Relaxed structures: Fm-3m ZrB12(100) on P63/mmc Mg(10-10)

3 cells of ZrB12(100) on 5 of Mg(10-10), with [011] along [0001]; the film is strained by +0.2% and +0.2% in the plane and +0.0% along its normal. The learned potential PET-MAD placed the film on the substrate, for up to three pairs of terminations. DFT then relaxed up to 6 Å on each side of the interface, with the rest of the substrate held and the rest of the film rigid, and the same atoms of each slab alone.

The interface (108 B, 50 Mg and 9 Zr atoms), relaxed in r2SCAN+rVV10:
167
Lattice="0 5.2365 0 -15.7088 0 0 0 0 35.84" pbc="T T F"
Mg -12.571 3.925 6.554
Mg -9.429 3.925 6.554
Mg -6.287 3.925 6.554
Mg -3.146 3.925 6.554
Mg -0.004 3.925 6.554
Mg -14.142 1.307 7.318
Mg -11 1.307 7.318
Mg -7.858 1.307 7.318
Mg -4.717 1.307 7.318
Mg -1.575 1.307 7.318
Mg -14.141 3.926 9.245
Mg -10.999 3.926 9.245
Mg -7.857 3.926 9.245
Mg -4.716 3.926 9.245
Mg -1.574 3.926 9.245
Mg -12.569 1.31 10.097
Mg -9.427 1.31 10.097
Mg -6.285 1.31 10.097
Mg -3.144 1.31 10.097
Mg -0.002 1.31 10.097
Mg -12.567 3.927 11.951
Mg -9.425 3.927 11.951
Mg -6.284 3.927 11.951
Mg -3.142 3.927 11.951
Mg 0 3.927 11.951
Mg -14.138 1.309 12.858
Mg -10.996 1.309 12.858
Mg -7.854 1.309 12.858
Mg -4.713 1.309 12.858
Mg -1.571 1.309 12.858
Mg -10.986 3.929 14.669
Mg -7.808 3.938 14.707
Mg -4.764 3.92 14.707
Mg -1.584 3.93 14.668
Mg -14.139 3.932 14.76
Mg -9.461 1.3 15.522
Mg -3.11 1.326 15.521
Mg -0.023 1.244 15.585
Mg -12.547 1.383 15.585
Mg -6.285 1.31 15.719
Mg -3.319 3.983 17.345
Mg -9.255 3.882 17.351
Mg -0.222 3.703 17.485
Mg -12.35 4.166 17.485
Mg -6.288 3.93 17.913
Mg -8.053 1.167 18.25
Mg -14.144 1.315 18.233
Mg -4.518 1.463 18.249
Mg -1.504 0.969 18.392
Mg -11.073 1.666 18.39
B -2.634 2.907 19.345
B -13.087 2.981 19.41
B -7.907 3.007 19.443
B -15.202 4.886 19.419
B -9.95 4.965 19.35
B -4.678 4.865 19.451
B -14.765 3.269 19.624
B -13.525 4.598 19.622
B -9.572 3.318 19.658
B -4.282 3.287 19.658
B -8.303 4.586 19.659
B -3.012 4.557 19.653
B -10.838 0.627 20.528
B -5.608 0.623 20.488
B -12.227 2.029 20.545
B -6.976 2.016 20.485
B -1.747 2.013 20.527
B -0.351 0.603 20.551
B -12.56 0.304 20.736
B -7.327 0.318 20.726
B -5.259 2.322 20.732
B -0.025 2.331 20.744
B -2.074 0.286 20.754
B -10.509 2.353 20.762
B -14.987 1.293 21.934
B -13.299 1.341 21.933
B -9.751 1.293 21.926
B -8.06 1.347 21.927
B -4.518 1.287 21.926
B -2.827 1.341 21.927
B -11.559 3.107 21.931
B -6.317 3.096 21.907
B -1.089 3.089 21.921
B -11.507 4.787 21.922
B -6.279 4.782 21.909
B -1.04 4.77 21.933
Zr -14.155 3.938 22.074
Zr -8.906 3.932 22.119
Zr -3.688 3.933 22.116
B -10.619 0.411 23.166
B -5.385 0.403 23.158
B -0.146 0.404 23.165
B -12.389 0.457 23.206
B -7.152 0.455 23.207
B -1.918 0.453 23.21
B -12.438 2.232 23.168
B -10.657 2.194 23.191
B -7.199 2.233 23.161
B -5.422 2.192 23.188
B -1.965 2.226 23.168
B -0.185 2.191 23.187
B -15.036 3.047 24.377
B -9.799 3.047 24.377
B -4.563 3.047 24.377
B -13.261 3.054 24.378
B -8.025 3.054 24.378
B -2.789 3.054 24.378
B -15.03 4.82 24.374
B -13.256 4.828 24.378
B -9.793 4.82 24.374
B -8.019 4.828 24.378
B -4.557 4.82 24.374
B -2.783 4.828 24.378
B -14.184 0.494 25.617
B -8.948 0.494 25.617
B -3.712 0.494 25.617
Zr -11.523 1.327 25.65
Zr -6.286 1.327 25.65
Zr -1.05 1.327 25.65
B -14.159 2.179 25.642
B -8.922 2.179 25.642
B -3.686 2.179 25.642
B -12.35 3.902 25.617
B -10.666 3.929 25.646
B -7.114 3.902 25.617
B -5.43 3.929 25.646
B -1.878 3.902 25.617
B -0.194 3.929 25.646
B -13.236 4.847 26.801
B -8 4.847 26.801
B -2.764 4.847 26.801
B -15.014 3.067 26.932
B -13.23 3.057 26.898
B -9.777 3.067 26.932
B -7.994 3.057 26.898
B -4.541 3.067 26.932
B -2.758 3.057 26.898
B -15.023 4.853 26.906
B -9.787 4.853 26.906
B -4.551 4.853 26.906
B -12.364 0.484 27.957
B -7.128 0.484 27.957
B -1.892 0.484 27.957
B -10.608 0.416 28.206
B -5.372 0.416 28.206
B -0.136 0.416 28.206
B -12.417 2.239 28.192
B -7.181 2.239 28.192
B -1.944 2.239 28.192
B -10.534 2.317 28.286
B -5.298 2.317 28.286
B -0.062 2.317 28.286
Zr -14.088 3.982 28.998
Zr -8.851 3.982 28.998
Zr -3.615 3.982 28.998
B -14.693 1.263 29.158
B -9.456 1.263 29.158
B -4.22 1.263 29.158
B -11.596 3.372 29.188
B -6.36 3.372 29.188
B -1.123 3.372 29.188
B -13.062 1.053 29.431
B -7.825 1.053 29.431
B -2.589 1.053 29.431
B -11.805 5.012 29.429
B -6.569 5.012 29.429
B -1.333 5.012 29.429

The strained slab of Fm-3m ZrB12(100) alone (108 B and 9 Zr atoms), relaxed in r2SCAN+rVV10:
117
Lattice="0 5.2365 0 -15.7088 0 0 0 0 23.04" pbc="T T F"
B -13.552 4.534 6.639
B -8.316 4.534 6.639
B -3.079 4.534 6.639
B -13.156 2.962 6.659
B -7.92 2.963 6.659
B -2.684 2.963 6.659
B -14.734 3.35 6.662
B -9.498 3.35 6.662
B -4.261 3.35 6.662
B -15.124 4.927 6.661
B -9.888 4.927 6.661
B -4.652 4.927 6.661
B -10.868 0.662 7.49
B -5.632 0.662 7.49
B -0.396 0.662 7.49
B -12.185 1.982 7.488
B -6.949 1.982 7.488
B -1.713 1.982 7.488
B -12.559 0.293 7.65
B -7.323 0.293 7.65
B -2.086 0.293 7.65
B -10.495 2.352 7.662
B -5.259 2.352 7.662
B -0.023 2.352 7.662
B -14.993 1.309 8.886
B -13.294 1.323 8.887
B -9.757 1.309 8.886
B -8.057 1.323 8.887
B -4.52 1.309 8.887
B -2.821 1.323 8.887
B -11.544 3.094 8.885
B -6.308 3.093 8.885
B -1.071 3.094 8.885
B -11.53 4.787 8.885
B -6.294 4.787 8.886
B -1.058 4.787 8.885
Zr -14.158 3.924 9.174
Zr -8.921 3.924 9.174
Zr -3.685 3.924 9.174
B -10.621 0.408 10.133
B -5.384 0.408 10.133
B -0.148 0.408 10.133
B -12.44 2.228 10.135
B -7.204 2.228 10.135
B -1.967 2.228 10.135
B -12.39 0.456 10.193
B -7.154 0.456 10.193
B -1.918 0.456 10.193
B -10.66 2.19 10.175
B -5.423 2.19 10.175
B -0.187 2.19 10.175
B -15.037 3.047 11.357
B -9.801 3.047 11.357
B -4.565 3.047 11.357
B -13.263 3.054 11.359
B -8.027 3.054 11.359
B -2.79 3.054 11.359
B -15.031 4.82 11.355
B -13.257 4.827 11.358
B -9.795 4.82 11.355
B -8.021 4.827 11.358
B -4.559 4.82 11.355
B -2.785 4.827 11.358
B -14.186 0.494 12.598
B -8.95 0.494 12.598
B -3.713 0.494 12.598
Zr -11.524 1.327 12.63
Zr -6.288 1.327 12.63
Zr -1.052 1.327 12.63
B -14.16 2.179 12.622
B -8.924 2.179 12.622
B -3.688 2.179 12.622
B -12.352 3.902 12.598
B -10.668 3.928 12.626
B -7.115 3.902 12.598
B -5.431 3.928 12.626
B -1.879 3.902 12.598
B -0.195 3.928 12.626
B -13.238 4.846 13.782
B -8.001 4.846 13.782
B -2.765 4.846 13.782
B -15.015 3.067 13.913
B -13.232 3.057 13.878
B -9.779 3.067 13.913
B -7.995 3.057 13.878
B -4.543 3.067 13.913
B -2.759 3.057 13.878
B -15.025 4.853 13.886
B -9.789 4.853 13.886
B -4.552 4.853 13.886
B -12.366 0.484 14.937
B -7.13 0.484 14.937
B -1.893 0.484 14.937
B -10.61 0.416 15.186
B -5.374 0.416 15.186
B -0.137 0.416 15.186
B -12.418 2.239 15.172
B -7.182 2.239 15.172
B -1.946 2.239 15.172
B -10.536 2.317 15.266
B -5.3 2.317 15.266
B -0.063 2.317 15.266
Zr -14.089 3.982 15.979
Zr -8.853 3.982 15.979
Zr -3.617 3.982 15.979
B -14.694 1.262 16.139
B -9.458 1.262 16.139
B -4.222 1.262 16.139
B -11.598 3.372 16.169
B -6.361 3.372 16.169
B -1.125 3.372 16.169
B -13.063 1.052 16.412
B -7.827 1.052 16.412
B -2.591 1.052 16.412
B -11.807 5.011 16.41
B -6.571 5.011 16.41
B -1.334 5.011 16.41

The interface (108 B, 50 Mg and 9 Zr atoms), relaxed in r2SCAN+rVV10:
167
Lattice="0 5.2365 0 -15.7088 0 0 0 0 38.4" pbc="T T F"
Mg -12.571 3.925 7.56
Mg -9.429 3.925 7.56
Mg -6.287 3.925 7.56
Mg -3.146 3.925 7.56
Mg -0.004 3.925 7.56
Mg -14.142 1.307 8.324
Mg -11 1.307 8.324
Mg -7.858 1.307 8.324
Mg -4.717 1.307 8.324
Mg -1.575 1.307 8.324
Mg -14.141 3.926 10.251
Mg -10.999 3.926 10.251
Mg -7.857 3.926 10.251
Mg -4.716 3.926 10.251
Mg -1.574 3.926 10.251
Mg -12.569 1.31 11.102
Mg -9.427 1.31 11.102
Mg -6.285 1.31 11.102
Mg -3.144 1.31 11.102
Mg -0.002 1.31 11.102
Mg -12.567 3.927 12.956
Mg -9.425 3.927 12.956
Mg -6.284 3.927 12.956
Mg -3.142 3.927 12.956
Mg 0 3.927 12.956
Mg -14.138 1.309 13.863
Mg -10.996 1.309 13.863
Mg -7.854 1.309 13.863
Mg -4.713 1.309 13.863
Mg -1.571 1.309 13.863
Mg -14.111 3.931 15.68
Mg -7.879 3.932 15.679
Mg -4.686 3.929 15.703
Mg -1.595 3.929 15.705
Mg -10.996 3.965 15.801
Mg -15.675 1.269 16.52
Mg -6.312 1.271 16.522
Mg -12.609 1.34 16.576
Mg -9.38 1.342 16.576
Mg -3.144 1.322 16.599
Mg -15.677 3.793 18.289
Mg -6.312 3.796 18.283
Mg -9.386 3.848 18.661
Mg -12.61 3.85 18.654
Mg -3.138 3.779 18.76
Mg -10.995 1.114 19.049
Mg -4.794 1.103 19.132
Mg -1.479 1.105 19.121
Mg -14.063 1.213 19.39
Mg -7.934 1.206 19.381
B -13.298 3.08 21.14
B -8.713 3.083 21.148
B -13.481 4.762 21.148
B -8.539 4.767 21.147
B -15.611 1.601 21.233
B -6.419 1.606 21.244
B -11.921 1.823 21.188
B -10.104 1.824 21.192
B -3.171 2.919 21.241
B -4.758 1.722 21.337
B -1.562 1.704 21.336
B -3.164 4.695 21.338
Zr -5.729 4.08 21.461
Zr -0.61 4.073 21.462
Zr -11.008 4.131 21.567
B -14.578 0.509 22.19
B -7.448 0.513 22.193
B -12.697 0.583 22.33
B -9.325 0.587 22.337
B -14.519 2.405 22.325
B -7.511 2.404 22.345
B -4.072 0.493 22.417
B -2.254 0.49 22.415
B -12.761 2.329 22.583
B -9.271 2.336 22.581
B -4.013 2.327 22.667
B -2.308 2.327 22.663
B -15.323 3.219 23.634
B -6.698 3.224 23.636
B -15.329 5.005 23.581
B -6.706 5.011 23.592
B -11.912 3.227 23.743
B -10.116 3.226 23.749
B -11.909 5.023 23.654
B -10.118 5.023 23.651
B -4.924 4.978 23.661
B -1.404 4.984 23.668
B -4.911 3.2 23.767
B -1.404 3.203 23.758
B -5.837 0.645 24.905
B -0.479 0.644 24.904
B -11.013 0.657 24.928
B -5.856 2.33 24.943
B -0.463 2.329 24.938
B -14.484 4.155 24.908
B -12.793 4.171 24.941
B -9.234 4.173 24.942
B -7.545 4.154 24.912
B -4.007 4.16 24.945
B -2.311 4.157 24.946
Zr -13.606 1.51 25.019
Zr -8.423 1.507 25.011
Zr -3.151 1.488 24.988
B -11.017 2.334 24.971
B -15.361 3.24 26.196
B -11.9 3.243 26.2
B -10.125 3.24 26.196
B -6.664 3.243 26.2
B -4.889 3.24 26.196
B -1.427 3.243 26.2
B -15.363 5.016 26.199
B -11.902 5.019 26.201
B -10.127 5.016 26.199
B -6.665 5.019 26.201
B -4.891 5.016 26.199
B -1.429 5.019 26.201
B -14.529 0.613 27.411
B -12.756 0.638 27.401
B -9.293 0.613 27.411
B -7.52 0.638 27.401
B -4.056 0.613 27.411
B -2.284 0.638 27.401
B -14.504 2.384 27.395
B -12.731 2.412 27.414
B -9.268 2.384 27.395
B -7.495 2.412 27.414
B -4.031 2.384 27.395
B -2.259 2.412 27.414
Zr -11.012 4.127 28.43
Zr -5.776 4.127 28.43
Zr -0.54 4.127 28.43
B -15.397 1.484 28.674
B -11.861 1.539 28.674
B -10.161 1.484 28.674
B -6.624 1.539 28.674
B -4.925 1.484 28.674
B -1.388 1.539 28.674
B -13.612 3.281 28.674
B -8.376 3.281 28.674
B -3.14 3.281 28.674
B -13.663 4.98 28.674
B -8.426 4.98 28.674
B -3.19 4.98 28.674
B -12.596 0.48 29.88
B -7.36 0.48 29.88
B -2.123 0.48 29.88
B -14.664 2.543 29.888
B -9.427 2.543 29.888
B -4.191 2.543 29.888
B -14.282 0.859 30.087
B -9.046 0.859 30.087
B -3.809 0.859 30.087
B -12.975 2.169 30.086
B -7.739 2.169 30.086
B -2.503 2.169 30.086
B -12.003 3.133 30.928
B -6.767 3.133 30.928
B -1.531 3.133 30.928
B -15.658 3.542 30.87
B -10.421 3.542 30.87
B -5.185 3.542 30.87
B -11.604 4.721 30.859
B -6.368 4.721 30.859
B -1.131 4.721 30.859
B -15.25 5.126 30.928
B -10.014 5.126 30.928
B -4.777 5.126 30.928

The strained slab of Fm-3m ZrB12(100) alone (108 B and 9 Zr atoms), relaxed in r2SCAN+rVV10:
117
Lattice="0 5.2365 0 -15.7088 0 0 0 0 23.04" pbc="T T F"
B -15.164 1.278 6.629
B -9.928 1.278 6.629
B -4.692 1.278 6.629
B -13.875 5.217 6.63
B -8.639 5.217 6.629
B -3.403 5.217 6.63
B -11.596 1.461 6.867
B -6.36 1.461 6.867
B -1.124 1.461 6.867
B -13.689 3.553 6.864
B -8.453 3.553 6.864
B -3.216 3.553 6.864
Zr -10.939 4.199 7.028
Zr -5.702 4.199 7.028
Zr -0.466 4.199 7.028
B -14.514 2.452 7.848
B -12.625 2.521 7.763
B -9.278 2.451 7.848
B -7.389 2.521 7.763
B -4.042 2.452 7.848
B -2.153 2.521 7.763
B -12.698 0.626 7.85
B -7.462 0.626 7.85
B -2.225 0.626 7.85
B -14.434 0.714 8.099
B -9.198 0.714 8.099
B -3.962 0.714 8.099
B -15.34 3.256 9.14
B -11.891 3.253 9.117
B -10.104 3.256 9.14
B -6.654 3.253 9.117
B -4.868 3.256 9.14
B -1.418 3.253 9.117
B -11.889 5.04 9.14
B -6.652 5.04 9.14
B -1.416 5.04 9.14
B -15.334 5.051 9.216
B -10.098 5.051 9.216
B -4.862 5.051 9.216
B -11.047 0.687 10.428
B -5.811 0.687 10.428
B -0.575 0.687 10.428
B -11.032 2.372 10.4
B -5.795 2.372 10.4
B -0.559 2.372 10.4
B -14.461 4.098 10.425
B -12.767 4.111 10.398
B -9.224 4.098 10.425
B -7.531 4.111 10.398
B -3.988 4.098 10.425
B -2.295 4.111 10.398
Zr -13.62 1.518 10.536
Zr -8.384 1.518 10.536
Zr -3.148 1.518 10.536
B -15.36 3.239 11.682
B -11.899 3.242 11.686
B -10.124 3.239 11.682
B -6.662 3.242 11.686
B -4.888 3.239 11.682
B -1.426 3.242 11.686
B -15.362 5.015 11.686
B -11.9 5.018 11.687
B -10.126 5.015 11.686
B -6.664 5.018 11.687
B -4.889 5.015 11.686
B -1.428 5.018 11.687
B -14.528 0.612 12.897
B -12.755 0.637 12.888
B -9.291 0.612 12.897
B -7.519 0.637 12.888
B -4.055 0.612 12.897
B -2.283 0.637 12.888
B -14.503 2.383 12.881
B -12.73 2.411 12.9
B -9.266 2.383 12.881
B -7.494 2.411 12.9
B -4.03 2.383 12.881
B -2.257 2.411 12.9
Zr -11.011 4.126 13.917
Zr -5.775 4.126 13.917
Zr -0.538 4.126 13.917
B -15.396 1.483 14.16
B -11.859 1.538 14.16
B -10.16 1.483 14.16
B -6.623 1.538 14.16
B -4.924 1.483 14.16
B -1.387 1.538 14.16
B -13.611 3.28 14.16
B -8.375 3.28 14.16
B -3.139 3.28 14.16
B -13.662 4.979 14.161
B -8.425 4.979 14.161
B -3.189 4.979 14.161
B -12.595 0.479 15.366
B -7.359 0.479 15.366
B -2.122 0.479 15.366
B -14.662 2.542 15.374
B -9.426 2.542 15.374
B -4.19 2.542 15.374
B -14.281 0.858 15.573
B -9.044 0.858 15.573
B -3.808 0.858 15.573
B -12.974 2.168 15.572
B -7.738 2.168 15.572
B -2.502 2.168 15.572
B -11.603 4.72 16.345
B -6.366 4.72 16.345
B -1.13 4.72 16.345
B -12.002 3.132 16.414
B -6.766 3.132 16.414
B -1.53 3.132 16.414
B -15.656 3.541 16.356
B -10.42 3.541 16.356
B -5.184 3.541 16.356
B -15.249 5.125 16.414
B -10.012 5.125 16.414
B -4.776 5.125 16.414
